Relaxed surfaces of Lu2CN2O2 (P-3m1)

Miller indices refer to the conventional cell with roughly a = 3.6 Å, c = 8.1 Å. A slab's termination, or an adsorbate's site, needn't be the most stable one. Unless it was free, the lattice is the bulk crystal's, which may come from another functional.

A (01-11) slab (4 C, 8 Lu, 8 N and 8 O atoms), relaxed in r2SCAN:
28
Lattice="3.614 0 0 -1.807 8.6818 0 0 0 25.5704" pbc="T T F"
O 1.807 4.552 7.649
N 0 1.047 8.199
Lu 0 5.517 8.363
C 1.807 8.518 8.406
Lu 1.807 2.624 8.624
N 1.807 7.308 8.647
O 0 3.564 9.359
O 0 5.927 10.496
N 1.807 2.252 11.07
Lu 1.807 6.893 11.212
C 1.807 1.057 11.337
Lu 0 3.913 11.479
N 0 8.546 11.61
O 1.807 4.872 12.186
O 1.807 7.195 13.385
N 0 3.521 13.96
Lu 0 8.154 14.092
C 0 2.328 14.233
Lu 1.807 5.174 14.358
N 0 1.132 14.501
O 0 6.14 15.075
O 0 8.503 16.211
Lu 0 0.761 16.946
N 1.807 4.758 16.923
C 1.807 3.548 17.164
Lu 0 6.55 17.207
N 1.807 2.338 17.372
O 1.807 7.515 17.921

A (0001) slab (2 C, 4 Lu, 4 N and 4 O atoms), relaxed in r2SCAN:
14
Lattice="3.614 0 0 -1.807 3.1298 0 0 0 29.7737" pbc="T T F"
O 0 2.087 7.567
Lu 1.807 1.043 8.204
N 0 0 9.612
C 0 0 10.839
N 0 0 12.065
Lu 0 2.087 13.46
O 1.807 1.043 14.056
O 0 2.087 15.718
Lu 1.807 1.043 16.314
N 0 0 17.708
C 0 0 18.935
N 0 0 20.162
Lu 0 2.087 21.57
O 1.807 1.043 22.207
